Relaxed point defects in Tm2TiO5 (Pnma)

Each is one defect in a periodic cell, named by the atoms that it adds and removes. Nearby atoms may have rearranged, and its site needn't be the most stable one. Unless it was free, the lattice is the bulk crystal's, which may come from another functional.

O in place of one Tm atom (O61Ti12Tm23, charge +1, atomic moments summing to 1.7 μB), loosely relaxed in HSE06:
96
Lattice="10.1788 0 0 0 10.8595 0 0 0 11.119" pbc="T T T"
O 2.337 0.895 0.475
O 2.283 4.532 0.497
O 2.276 8.128 0.505
Tm 3.732 2.739 0.597
Tm 3.696 6.316 0.622
Tm 3.721 9.933 0.607
O 5.037 0.91 1.178
O 5.054 4.528 1.17
O 5.019 8.123 1.172
O 7.758 0.891 1.32
Ti 8.45 2.698 1.349
O 7.815 4.525 1.307
Ti 8.454 6.344 1.321
O 7.765 8.157 1.279
Ti 8.435 9.955 1.344
O 10.176 6.349 1.706
O 10.169 2.636 1.798
O 10.139 9.999 1.834
Tm 1.385 0.882 2.367
O 2.546 2.757 2.498
Tm 1.183 4.514 2.491
Tm 1.248 8.133 2.497
O 2.545 9.918 2.538
O 2.517 6.257 2.561
O 7.617 2.716 3.036
Tm 6.318 4.534 3.045
O 7.616 6.352 3.015
Tm 6.238 8.109 3.043
O 7.55 9.932 3
Tm 6.271 0.915 3.065
O 5.1 2.728 3.793
O 5.076 6.297 3.831
O 5.114 9.939 3.874
O 2.823 0.915 4.19
Ti 3.381 2.667 4.161
Ti 3.362 6.281 4.24
O 2.692 8.085 4.215
Ti 3.392 9.96 4.289
O 2.671 4.459 4.37
O 10.097 4.584 4.357
O 10.122 8.185 4.455
O 0.068 0.788 4.651
Tm 8.612 9.808 4.837
Tm 8.801 6.352 4.946
Tm 8.705 2.867 5.024
O 7.483 0.891 5.052
O 7.359 4.563 5.082
O 7.311 8.117 5.062
O 0.682 0.572 5.847
O 2.968 9.785 6.04
O 2.89 2.768 6.06
O 2.836 6.338 6.062
Tm 1.552 8.061 6.124
Tm 1.274 4.562 6.233
O 0.166 10.359 6.431
O 0.083 6.394 6.733
O 9.966 3.131 6.776
Ti 6.869 0.876 6.87
O 7.353 2.712 6.854
Ti 6.809 4.546 6.916
O 7.545 6.349 6.872
Ti 6.854 8.127 6.929
O 7.693 9.908 6.859
O 5.158 0.843 7.219
O 5.092 4.562 7.278
O 5.152 8.123 7.339
Tm 3.874 9.963 8.032
Tm 3.917 2.711 8.114
O 2.565 4.512 8.1
Tm 3.88 6.326 8.083
O 2.564 8.134 8.104
O 2.721 0.925 8.179
O 7.641 0.908 8.591
Tm 8.953 2.743 8.648
O 7.637 4.536 8.601
Tm 8.979 6.335 8.649
O 7.656 8.147 8.63
Tm 8.904 9.99 8.805
O 0.038 0.904 9.346
O 0.019 8.198 9.367
O 0.001 4.55 9.469
Ti 1.78 0.913 9.731
Ti 1.734 4.531 9.812
O 2.414 6.335 9.833
Ti 1.741 8.149 9.802
O 2.398 9.936 9.837
O 2.419 2.735 9.857
O 5.167 2.72 9.96
O 5.143 6.323 9.971
O 5.158 9.949 9.974
Tm 6.447 0.918 10.526
Tm 6.496 4.532 10.53
Tm 6.438 8.122 10.508
O 7.895 6.335 10.636
O 7.89 9.976 10.646
O 7.889 2.705 10.667

O in place of one Tm atom (O61Ti12Tm23, atomic moments summing to 0.9 μB), loosely relaxed in HSE06:
96
Lattice="10.1788 0 0 0 10.8595 0 0 0 11.119" pbc="T T T"
O 2.342 0.892 0.474
O 2.297 4.528 0.494
O 2.27 8.136 0.495
Tm 3.716 2.739 0.611
Tm 3.697 6.323 0.617
Tm 3.718 9.93 0.605
O 5.031 0.91 1.188
O 5.051 4.527 1.172
O 5.021 8.126 1.17
O 7.735 0.896 1.323
O 7.801 4.518 1.307
Ti 8.444 6.337 1.325
O 7.762 8.159 1.287
Ti 8.443 2.696 1.355
Ti 8.422 9.967 1.352
O 10.164 6.355 1.695
O 10.161 2.628 1.79
O 10.122 10.012 1.844
Tm 1.416 0.903 2.389
O 2.546 2.747 2.521
Tm 1.212 4.508 2.483
O 2.512 6.316 2.502
Tm 1.234 8.141 2.485
O 2.543 9.904 2.519
O 7.613 2.713 3.045
O 7.613 6.345 3.021
Tm 6.238 8.105 3.046
O 7.537 9.94 3.007
Tm 6.241 0.93 3.089
Tm 6.302 4.524 3.064
O 5.064 6.298 3.802
O 5.106 2.744 3.878
O 5.11 9.929 3.873
O 2.847 0.894 4.156
O 2.607 4.535 4.236
Ti 3.34 6.285 4.199
O 2.657 8.086 4.211
Ti 3.369 2.689 4.299
O 10.084 4.566 4.346
Ti 3.382 9.969 4.285
O 10.111 8.181 4.452
O 0.078 0.787 4.653
Tm 8.613 9.802 4.833
Tm 8.719 2.877 5.03
Tm 8.826 6.337 4.955
O 7.493 0.888 5.059
O 7.365 4.566 5.092
O 7.311 8.113 5.065
O 0.685 0.571 5.851
O 2.859 6.324 6.048
O 2.973 9.77 6.041
O 2.948 2.852 6.051
Tm 1.556 8.038 6.123
Tm 1.384 4.495 6.189
O 0.168 10.357 6.428
O 0.1 6.395 6.733
O 9.982 3.137 6.78
Ti 6.876 0.873 6.871
O 7.358 2.709 6.86
Ti 6.819 4.544 6.926
O 7.561 6.347 6.877
Ti 6.863 8.121 6.93
O 7.702 9.903 6.861
O 5.165 0.82 7.209
O 5.115 4.586 7.316
O 5.161 8.118 7.34
Tm 3.858 2.703 8.014
Tm 3.874 9.954 8.029
O 2.557 4.532 8.118
Tm 3.882 6.323 8.086
O 2.565 8.127 8.102
O 2.721 0.896 8.201
O 7.642 0.907 8.594
Tm 8.967 2.743 8.645
O 7.653 4.533 8.607
Tm 8.998 6.329 8.642
O 7.662 8.143 8.634
Tm 8.902 9.99 8.811
O 0.034 0.892 9.344
O 0.017 8.198 9.369
O 10.172 4.55 9.496
Ti 1.778 0.908 9.737
O 2.383 2.731 9.846
Ti 1.73 4.527 9.814
O 2.415 6.338 9.843
Ti 1.742 8.147 9.802
O 2.4 9.925 9.842
O 5.152 2.716 9.956
O 5.149 6.33 9.969
O 5.162 9.949 9.972
Tm 6.429 0.933 10.524
Tm 6.481 4.519 10.524
Tm 6.444 8.122 10.512
O 7.891 6.334 10.638
O 7.889 9.978 10.65
O 7.888 2.702 10.665

O in place of one Tm atom (O61Ti12Tm23, charge -1), relaxed in HSE06:
96
Lattice="10.1788 0 0 0 10.8595 0 0 0 11.119" pbc="T T T"
O 2.309 0.898 0.491
O 2.3 4.572 0.511
O 2.273 8.133 0.502
Tm 3.676 2.734 0.637
Tm 3.704 6.346 0.62
Tm 3.688 9.955 0.613
O 5.021 0.907 1.158
O 5.034 4.547 1.161
O 5.022 8.151 1.168
O 7.754 0.909 1.268
Ti 8.433 2.726 1.301
O 7.762 4.543 1.268
Ti 8.428 6.344 1.298
O 7.743 8.154 1.27
Ti 8.422 9.965 1.307
O 10.163 2.751 1.627
O 10.152 6.362 1.675
O 10.143 9.921 1.675
Tm 1.192 0.948 2.503
O 2.482 2.735 2.543
Tm 1.214 4.537 2.481
O 2.517 6.381 2.549
Tm 1.194 8.132 2.488
O 2.486 9.931 2.532
O 7.588 2.729 2.985
O 7.599 6.347 2.998
O 7.564 9.955 2.99
Tm 6.276 0.936 3.057
Tm 6.298 4.521 3.056
Tm 6.279 8.144 3.058
O 5.074 2.739 3.824
O 5.072 6.324 3.844
O 5.017 9.957 3.832
O 9.905 0.929 4.081
O 2.786 0.903 4.201
O 2.649 4.548 4.223
Ti 3.351 6.312 4.239
Ti 3.289 10.012 4.19
Ti 3.351 2.701 4.289
O 10.11 4.548 4.32
O 2.705 8.16 4.348
O 10.127 8.125 4.377
Tm 8.832 10.026 4.798
Tm 8.838 2.706 4.921
Tm 8.781 6.313 4.915
O 7.346 0.883 5.04
O 7.374 4.531 5.047
O 7.363 8.166 5.03
O 2.973 2.856 6.055
O 2.825 6.297 6.062
O 2.492 9.994 6.141
Tm 1.374 4.45 6.174
Tm 1.391 7.957 6.156
O 1.337 10.808 6.415
O 10.001 3.082 6.746
O 0.048 6.334 6.712
O 0.237 9.912 6.666
O 7.371 2.688 6.846
O 7.516 6.36 6.826
Ti 6.873 8.174 6.844
O 7.739 9.946 6.815
Ti 6.851 0.863 6.851
Ti 6.834 4.522 6.859
O 5.136 0.764 7.191
O 5.136 8.201 7.214
O 5.125 4.591 7.275
Tm 3.872 2.733 8.034
O 2.56 4.54 8.121
Tm 3.887 6.332 8.056
O 2.578 8.132 8.087
Tm 3.887 9.954 8.133
O 2.847 0.921 8.344
O 7.644 0.894 8.583
Tm 8.964 2.735 8.598
O 7.646 4.537 8.566
Tm 8.947 6.331 8.614
O 7.648 8.163 8.579
Tm 8.957 9.988 8.72
O 0.033 0.91 9.346
O 0.009 8.143 9.39
O 10.17 4.574 9.466
Ti 1.769 0.927 9.796
Ti 1.721 4.548 9.821
O 2.438 6.347 9.835
Ti 1.735 8.133 9.801
O 2.348 2.767 9.88
O 5.146 6.359 9.947
O 2.371 9.913 9.856
O 5.136 2.737 9.958
O 5.132 9.94 9.964
Tm 6.447 0.94 10.498
Tm 6.46 4.528 10.492
Tm 6.462 8.139 10.496
O 7.855 2.725 10.62
O 7.878 6.348 10.608
O 7.879 9.963 10.611

O in place of one Tm atom (O61Ti12Tm23, charge -2, atomic moments summing to 0.8 μB), loosely relaxed in HSE06:
96
Lattice="10.1788 0 0 0 10.8595 0 0 0 11.119" pbc="T T T"
O 2.381 0.931 0.449
O 2.335 4.562 0.48
O 2.344 8.157 0.487
Tm 3.733 2.756 0.598
Tm 3.727 6.355 0.611
Tm 3.734 9.972 0.6
O 5.073 0.936 1.161
O 5.071 4.558 1.157
O 5.056 8.162 1.167
O 7.779 0.928 1.286
Ti 8.46 2.738 1.303
O 7.789 4.55 1.279
Ti 8.455 6.363 1.298
O 7.778 8.18 1.278
Ti 8.46 9.985 1.308
O 0.013 2.723 1.635
O 0.002 6.361 1.643
O 0.009 9.998 1.632
Tm 1.363 0.932 2.374
O 2.545 2.763 2.497
Tm 1.233 4.539 2.461
O 2.519 6.35 2.494
Tm 1.242 8.174 2.456
O 2.54 9.957 2.496
O 7.641 2.748 3.011
O 7.627 6.364 3.003
O 7.648 9.974 3.025
Tm 6.324 0.937 3.076
Tm 6.321 4.548 3.056
Tm 6.303 8.169 3.058
O 5.107 2.733 3.832
O 5.077 6.347 3.803
O 5.101 9.997 3.822
O 9.99 0.928 4.131
O 2.721 0.927 4.18
O 2.649 4.56 4.209
Ti 3.347 6.344 4.203
O 2.668 8.143 4.19
Ti 3.368 2.7 4.275
O 10.103 4.567 4.301
O 10.126 8.16 4.288
Ti 3.365 10.017 4.268
Tm 8.848 6.372 4.939
Tm 8.773 2.842 5.004
Tm 8.737 9.863 4.978
O 7.445 0.934 5.066
O 7.376 4.588 5.066
O 7.331 8.152 5.051
O 3.023 2.9 6.032
O 2.85 6.368 6.027
O 3.017 9.786 6.026
Tm 1.464 8.134 6.129
Tm 1.396 4.505 6.151
O 10.041 3.089 6.739
O 0.12 6.257 6.692
O 0.036 10.122 6.694
O 7.584 6.383 6.845
Ti 6.823 0.946 6.868
O 7.402 2.772 6.853
Ti 6.842 4.594 6.899
Ti 6.842 8.167 6.906
O 9.628 8.769 6.861
O 7.397 9.99 6.861
O 5.113 0.931 7.244
O 5.136 4.631 7.313
O 5.132 8.109 7.306
Tm 3.856 2.73 8.015
Tm 3.851 9.99 8.012
O 2.558 4.564 8.097
Tm 3.863 6.364 8.051
O 2.526 8.157 8.093
O 2.705 0.93 8.194
O 7.668 0.945 8.562
Tm 8.991 2.759 8.599
O 7.687 4.584 8.582
Tm 9.019 6.388 8.598
O 7.623 8.155 8.624
Tm 8.939 9.968 8.662
O 0.025 0.934 9.381
O 0.009 4.583 9.473
O 10.176 8.163 9.551
Ti 1.77 0.932 9.738
O 2.393 2.766 9.834
Ti 1.743 4.558 9.8
O 2.433 6.362 9.834
Ti 1.738 8.167 9.821
O 2.396 9.952 9.837
O 5.162 2.754 9.945
O 5.149 6.36 9.954
O 5.158 9.975 9.951
Tm 6.472 0.943 10.487
Tm 6.493 4.557 10.488
Tm 6.47 8.163 10.501
O 7.884 2.743 10.622
O 7.892 6.361 10.619
O 7.883 9.991 10.619

O in place of one Tm atom (O61Ti12Tm23, charge -3), loosely relaxed in HSE06:
96
Lattice="10.1788 0 0 0 10.8595 0 0 0 11.119" pbc="T T T"
O 2.337 0.931 0.481
O 2.334 4.565 0.489
O 2.343 8.157 0.498
Tm 3.697 2.737 0.629
Tm 3.734 6.356 0.619
Tm 3.7 9.993 0.631
O 5.053 0.937 1.161
O 5.064 4.559 1.156
O 5.048 8.164 1.169
O 7.765 0.93 1.263
Ti 8.452 2.739 1.293
O 7.78 4.557 1.265
Ti 8.451 6.364 1.284
O 7.768 8.175 1.263
Ti 8.451 9.986 1.296
O 0.001 2.761 1.609
O 10.177 6.361 1.634
O 10.176 9.959 1.608
Tm 1.235 0.931 2.534
O 2.5 2.753 2.533
Tm 1.23 4.544 2.468
O 2.524 6.351 2.496
Tm 1.238 8.169 2.463
O 2.496 9.967 2.533
O 7.625 2.752 2.99
O 7.638 6.367 2.997
O 7.628 9.975 2.999
Tm 6.319 0.94 3.067
Tm 6.335 4.548 3.061
Tm 6.316 8.173 3.061
O 5.11 2.76 3.803
O 5.083 6.35 3.807
O 5.103 9.971 3.795
O 9.926 0.924 4.105
O 2.836 0.929 4.197
O 2.651 4.571 4.217
Ti 3.353 6.346 4.209
O 2.665 8.134 4.199
Ti 3.383 2.708 4.277
O 10.118 4.556 4.291
O 10.139 8.164 4.283
Ti 3.378 10.011 4.273
Tm 8.877 2.708 4.931
Tm 8.848 6.374 4.935
Tm 8.826 9.988 4.907
O 7.39 4.576 5.049
O 7.349 8.173 5.034
O 7.355 0.933 5.06
O 3.042 2.912 6.039
O 2.865 6.37 6.036
O 3.025 9.778 6.034
Tm 1.459 8.135 6.136
Tm 1.393 4.5 6.153
O 10.062 3.081 6.746
O 0.133 6.246 6.69
O 0.063 10.076 6.72
O 7.429 2.753 6.848
O 7.593 6.388 6.829
Ti 6.813 0.95 6.87
Ti 6.868 4.574 6.865
Ti 6.873 8.195 6.872
O 9.622 8.732 6.874
O 7.437 10.014 6.857
O 5.104 0.93 7.269
O 5.159 4.626 7.302
O 5.157 8.125 7.289
Tm 3.853 2.73 8.027
Tm 3.883 6.366 8.041
Tm 3.847 9.993 8.023
O 2.57 4.569 8.104
O 2.536 8.155 8.101
O 2.708 0.931 8.23
O 7.667 0.945 8.572
Tm 8.992 2.76 8.585
O 7.696 4.584 8.568
Tm 9.013 6.393 8.584
O 7.621 8.159 8.619
Tm 8.937 9.965 8.655
O 0.018 0.933 9.392
O 0.016 4.592 9.469
O 0.003 8.155 9.554
Ti 1.757 0.932 9.777
O 2.383 2.77 9.849
Ti 1.747 4.563 9.806
O 2.448 6.364 9.84
Ti 1.743 8.165 9.83
O 5.151 6.361 9.949
O 2.388 9.95 9.852
O 5.144 2.754 9.956
O 5.141 9.979 9.964
Tm 6.459 0.946 10.484
Tm 6.484 4.552 10.479
Tm 6.458 8.17 10.494
O 7.87 2.75 10.611
O 7.887 6.361 10.605
O 7.868 9.99 10.608

Tm in place of one Ti atom (O60Ti11Tm25, charge +1), loosely relaxed in r2SCAN:
96
Lattice="10.1788 0 0 0 10.8595 0 0 0 11.119" pbc="T T T"
O 2.307 4.39 0.46
O 2.323 8.125 0.548
Tm 3.741 6.303 0.635
Tm 3.774 2.653 0.688
Tm 3.756 9.94 0.686
O 2.53 0.879 0.816
O 5.141 0.886 1.17
O 7.786 0.922 1.218
O 5.065 4.522 1.184
O 7.818 4.522 1.235
O 5.083 8.091 1.181
O 7.881 8.17 1.215
Ti 8.507 10.02 1.18
O 0.108 10.338 1.168
Ti 8.484 2.722 1.255
Ti 8.505 6.346 1.266
O 0.067 2.64 1.585
O 0.066 6.308 1.668
Tm 1.253 4.499 2.516
Tm 1.324 8.043 2.549
Tm 1.309 0.924 2.624
O 2.555 2.746 2.645
O 2.591 6.286 2.599
O 2.461 9.89 2.685
O 7.714 9.967 2.938
Tm 6.344 0.893 3.04
O 7.647 2.709 2.964
Tm 6.332 4.529 3.035
O 7.641 6.344 2.951
Tm 6.359 8.154 3.027
O 5.08 9.954 3.849
O 5.12 2.704 3.894
O 5.143 6.325 3.913
Ti 3.385 2.694 4.343
O 10.155 4.528 4.338
Ti 3.416 6.303 4.345
O 10.145 8.138 4.312
O 2.727 0.897 4.354
O 2.718 4.509 4.385
O 2.735 8.118 4.398
Ti 3.356 9.963 4.363
O 10.15 0.902 4.489
Tm 8.767 2.727 4.895
Tm 8.833 6.344 4.876
Tm 8.776 9.927 4.9
O 7.389 0.893 5.023
O 7.432 4.541 4.998
O 7.387 8.139 5.007
O 2.799 6.307 6.142
O 2.755 2.641 6.167
Tm 1.372 4.512 6.211
Tm 1.372 8.135 6.218
O 2.721 10.046 6.23
Tm 1.165 0.931 6.365
O 10.135 2.826 6.646
O 10.153 9.837 6.644
O 0.062 6.334 6.702
Ti 6.711 0.883 6.8
O 7.337 2.715 6.778
Ti 6.821 4.579 6.792
O 7.535 6.352 6.766
Ti 6.78 8.122 6.822
O 7.4 9.938 6.77
O 5.074 4.639 7.143
O 4.951 0.853 7.235
O 5.044 8.153 7.285
Tm 4.102 2.803 7.946
Tm 3.856 6.333 8.093
O 2.548 8.116 8.147
Tm 3.895 9.878 8.146
O 2.62 4.438 8.18
O 7.48 0.9 8.499
Tm 8.887 2.69 8.502
O 7.599 4.554 8.514
O 7.59 8.113 8.525
Tm 8.87 9.957 8.473
Tm 8.955 6.339 8.58
O 10.105 0.876 8.706
O 2.554 1.559 8.845
O 10.163 4.519 9.329
O 10.154 8.2 9.405
Ti 1.705 4.535 9.796
Ti 1.71 8.141 9.845
O 2.23 2.547 9.935
O 5.134 2.758 9.947
O 2.372 6.311 9.878
O 2.4 9.925 9.864
O 5.146 6.323 9.961
O 5.149 9.918 9.987
Tm 1.134 0.654 10.415
Tm 6.454 0.912 10.471
Tm 6.5 4.535 10.483
Tm 6.495 8.124 10.487
O 7.893 9.991 10.535
O 7.939 2.694 10.55
O 7.91 6.328 10.578

Tm in place of one Ti atom (O60Ti11Tm25, charge +3), loosely relaxed in r2SCAN:
96
Lattice="10.1788 0 0 0 10.8595 0 0 0 11.119" pbc="T T T"
O 2.32 4.389 0.467
O 2.324 8.127 0.544
Tm 3.749 6.306 0.641
Tm 3.809 2.705 0.715
Tm 3.78 9.893 0.666
O 2.551 0.909 0.811
O 5.104 0.876 1.187
O 7.734 0.918 1.197
Ti 8.475 2.715 1.249
O 5.08 4.531 1.185
O 7.837 4.517 1.227
O 5.084 8.097 1.176
O 7.886 8.174 1.212
Ti 8.491 10.021 1.182
O 0.103 10.346 1.19
Ti 8.509 6.348 1.264
O 0.065 2.616 1.565
O 0.071 6.314 1.663
Tm 1.218 4.501 2.495
Tm 1.299 8.053 2.53
O 2.574 6.283 2.601
Tm 1.27 0.939 2.653
O 2.547 2.754 2.661
O 2.479 9.909 2.67
O 7.65 6.344 2.944
O 7.711 9.97 2.937
O 7.652 2.702 2.959
Tm 6.34 4.529 3.038
Tm 6.353 8.151 3.028
Tm 6.333 0.894 3.065
O 5.118 2.699 3.885
O 5.146 6.329 3.88
O 5.088 9.96 3.865
Ti 3.393 2.694 4.349
O 10.172 4.515 4.35
Ti 3.425 6.311 4.317
O 10.15 8.147 4.314
O 2.704 0.902 4.374
O 2.747 4.508 4.403
O 2.745 8.131 4.389
Ti 3.368 9.971 4.368
O 10.138 0.905 4.473
Tm 8.759 2.728 4.893
Tm 8.84 6.341 4.873
Tm 8.77 9.926 4.894
O 7.387 0.893 5.027
O 7.436 4.543 4.996
O 7.387 8.135 5.002
O 2.806 6.303 6.123
O 2.765 2.649 6.183
Tm 1.351 4.513 6.23
Tm 1.361 8.141 6.214
O 2.737 10.037 6.224
Tm 1.191 0.91 6.31
O 10.159 9.859 6.641
O 10.147 2.793 6.652
O 0.068 6.338 6.701
Ti 6.713 0.877 6.805
O 7.331 2.716 6.781
Ti 6.823 4.58 6.787
O 7.536 6.353 6.76
Ti 6.776 8.116 6.816
O 7.394 9.933 6.767
O 5.076 4.644 7.145
O 4.954 0.849 7.257
O 5.043 8.138 7.289
Tm 4.138 2.815 7.933
Tm 3.869 6.329 8.098
O 2.544 8.112 8.139
Tm 3.91 9.862 8.135
O 2.628 4.419 8.208
O 7.501 0.9 8.498
Tm 8.889 2.704 8.505
O 7.606 4.558 8.51
O 7.594 8.11 8.519
Tm 8.868 9.94 8.468
Tm 8.968 6.34 8.579
O 10.132 0.87 8.736
O 2.537 1.582 8.871
O 10.169 4.526 9.331
O 10.156 8.212 9.4
Ti 1.705 4.56 9.813
Ti 1.709 8.147 9.831
O 2.159 2.493 9.943
O 2.369 6.318 9.883
O 2.4 9.935 9.878
O 5.113 2.756 9.958
O 5.142 6.322 9.962
O 5.157 9.916 9.986
Tm 6.445 0.907 10.446
Tm 1.074 0.604 10.472
O 7.935 2.687 10.541
Tm 6.499 4.544 10.473
Tm 6.494 8.121 10.475
O 7.907 9.995 10.528
O 7.908 6.33 10.577

Tm in place of one Ti atom (O60Ti11Tm25, atomic moments summing to 0.9 μB), loosely relaxed in r2SCAN:
96
Lattice="10.1788 0 0 0 10.8595 0 0 0 11.119" pbc="T T T"
O 2.29 4.552 0.546
O 2.289 8.111 0.546
Tm 3.718 6.332 0.639
O 2.462 0.903 0.712
Tm 3.758 2.752 0.66
Tm 3.761 9.91 0.659
O 5.086 0.901 1.189
O 5.058 4.541 1.179
O 5.059 8.123 1.18
O 7.805 0.902 1.256
Ti 8.473 2.711 1.277
O 7.793 4.522 1.259
Ti 8.465 6.332 1.289
O 7.792 8.141 1.259
Ti 8.473 9.951 1.278
O 0.045 2.679 1.644
O 0.045 9.985 1.645
O 0.019 6.333 1.702
Tm 1.225 4.53 2.504
Tm 1.224 8.135 2.505
Tm 1.229 0.904 2.568
O 2.537 2.728 2.592
O 2.536 6.332 2.574
O 2.539 9.936 2.591
O 7.644 2.713 2.987
O 7.63 6.332 2.992
O 7.644 9.95 2.988
Tm 6.341 0.902 3.056
Tm 6.331 4.524 3.052
Tm 6.33 8.14 3.053
O 5.114 2.714 3.852
O 5.113 6.331 3.862
O 5.115 9.95 3.855
O 2.706 0.902 4.32
Ti 3.381 2.717 4.282
O 2.699 4.524 4.304
Ti 3.378 6.331 4.271
O 2.701 8.14 4.304
Ti 3.382 9.947 4.285
O 10.127 0.902 4.403
O 10.128 4.523 4.372
O 10.128 8.141 4.372
Tm 8.793 2.717 4.923
Tm 8.802 6.332 4.915
Tm 8.793 9.948 4.922
O 7.399 0.902 5.025
O 7.389 4.527 5.028
O 7.389 8.136 5.028
O 2.784 2.725 6.082
O 2.791 6.332 6.074
O 2.785 9.94 6.083
Tm 1.365 0.902 6.226
Tm 1.369 4.526 6.193
Tm 1.369 8.138 6.195
O 0.033 2.735 6.702
O 0.047 6.332 6.721
O 0.036 9.931 6.703
Ti 6.76 0.902 6.822
O 7.456 2.718 6.798
Ti 6.796 4.534 6.837
O 7.501 6.332 6.799
Ti 6.796 8.129 6.837
O 7.456 9.945 6.797
O 5.024 0.903 7.176
O 5.06 4.531 7.233
O 5.061 8.133 7.234
O 2.572 0.902 8.079
Tm 3.859 2.71 8.074
O 2.541 4.532 8.104
Tm 3.866 6.333 8.058
O 2.543 8.13 8.104
Tm 3.856 9.953 8.076
O 7.494 0.901 8.54
O 7.608 4.55 8.55
Tm 8.889 2.716 8.561
Tm 8.957 6.332 8.606
O 7.609 8.114 8.55
Tm 8.889 9.948 8.562
O 9.907 0.902 9.184
O 10.173 4.494 9.393
O 10.175 8.17 9.391
Ti 1.734 4.535 9.829
Ti 1.736 8.127 9.828
Tm 1.584 0.899 9.931
O 2.504 2.801 9.905
O 2.434 6.331 9.857
O 5.15 6.331 9.946
O 2.508 9.861 9.905
O 5.176 2.711 9.957
O 5.179 9.952 9.957
Tm 6.473 0.902 10.491
Tm 6.479 4.527 10.483
Tm 6.479 8.135 10.483
O 7.9 2.718 10.593
O 7.906 6.332 10.595
O 7.901 9.946 10.593

Tm in place of one Ti atom (O60Ti11Tm25, charge +2, atomic moments summing to 0.9 μB), loosely relaxed in r2SCAN:
96
Lattice="10.1788 0 0 0 10.8595 0 0 0 11.119" pbc="T T T"
O 2.303 4.438 0.471
O 2.307 8.105 0.546
Tm 3.74 6.304 0.634
Tm 3.776 2.788 0.66
Tm 3.744 9.808 0.651
O 2.69 0.869 0.812
O 5.023 0.886 1.201
O 7.598 0.918 1.199
Ti 8.463 2.695 1.237
O 5.083 4.534 1.181
O 7.843 4.505 1.234
O 5.095 8.079 1.179
O 7.902 8.183 1.218
Ti 8.472 10.046 1.173
O 0.074 10.435 1.151
Ti 8.513 6.346 1.267
O 0.063 2.578 1.51
O 0.07 6.302 1.675
Tm 1.244 4.501 2.518
Tm 1.292 0.926 2.641
O 2.543 2.739 2.627
O 2.591 6.279 2.604
Tm 1.317 8.025 2.562
O 2.442 9.891 2.67
O 7.648 6.341 2.947
O 7.719 9.981 2.944
O 7.664 2.689 2.966
Tm 6.353 4.527 3.041
Tm 6.369 8.148 3.036
Tm 6.338 0.893 3.115
O 5.077 9.949 3.842
O 5.116 2.707 3.888
O 5.148 6.319 3.907
Ti 3.38 2.699 4.331
O 10.155 4.511 4.343
Ti 3.423 6.297 4.345
O 10.147 8.141 4.322
Ti 3.352 9.95 4.35
O 2.712 0.894 4.358
O 2.713 4.501 4.377
O 2.737 8.113 4.392
O 10.153 0.9 4.454
Tm 8.773 2.729 4.904
Tm 8.839 6.339 4.881
Tm 8.784 9.918 4.909
O 7.391 0.89 5.032
O 7.438 4.535 4.999
O 7.393 8.14 5.008
O 2.8 6.3 6.14
O 2.771 2.639 6.162
Tm 1.372 4.509 6.213
Tm 1.372 8.128 6.216
O 2.74 10.037 6.217
Tm 1.206 0.92 6.288
O 10.173 9.867 6.649
O 10.153 2.785 6.653
O 0.063 6.329 6.699
Ti 6.717 0.877 6.81
O 7.341 2.711 6.783
Ti 6.823 4.576 6.792
O 7.532 6.35 6.763
Ti 6.783 8.121 6.823
O 7.41 9.938 6.777
O 5.077 4.639 7.148
O 4.961 0.849 7.273
O 5.048 8.151 7.289
Tm 4.108 2.81 7.933
Tm 3.864 6.333 8.09
O 2.543 8.119 8.141
Tm 3.894 9.866 8.139
O 2.616 4.433 8.185
O 7.507 0.898 8.499
Tm 8.9 2.698 8.506
O 7.609 4.549 8.512
O 7.597 8.113 8.524
Tm 8.892 9.945 8.486
Tm 8.958 6.338 8.571
O 10.095 0.87 8.83
O 2.56 1.611 8.905
O 10.16 4.526 9.321
O 10.146 8.186 9.392
Ti 1.697 4.563 9.79
Ti 1.698 8.146 9.83
O 2.379 6.324 9.868
O 2.382 9.931 9.871
O 2.228 2.594 9.99
O 5.13 2.768 9.955
O 5.149 6.319 9.963
O 5.14 9.906 9.996
Tm 6.428 0.909 10.391
Tm 1.155 0.706 10.453
O 7.922 2.68 10.541
Tm 6.52 4.545 10.473
Tm 6.512 8.11 10.479
O 7.871 9.995 10.531
O 7.917 6.327 10.582
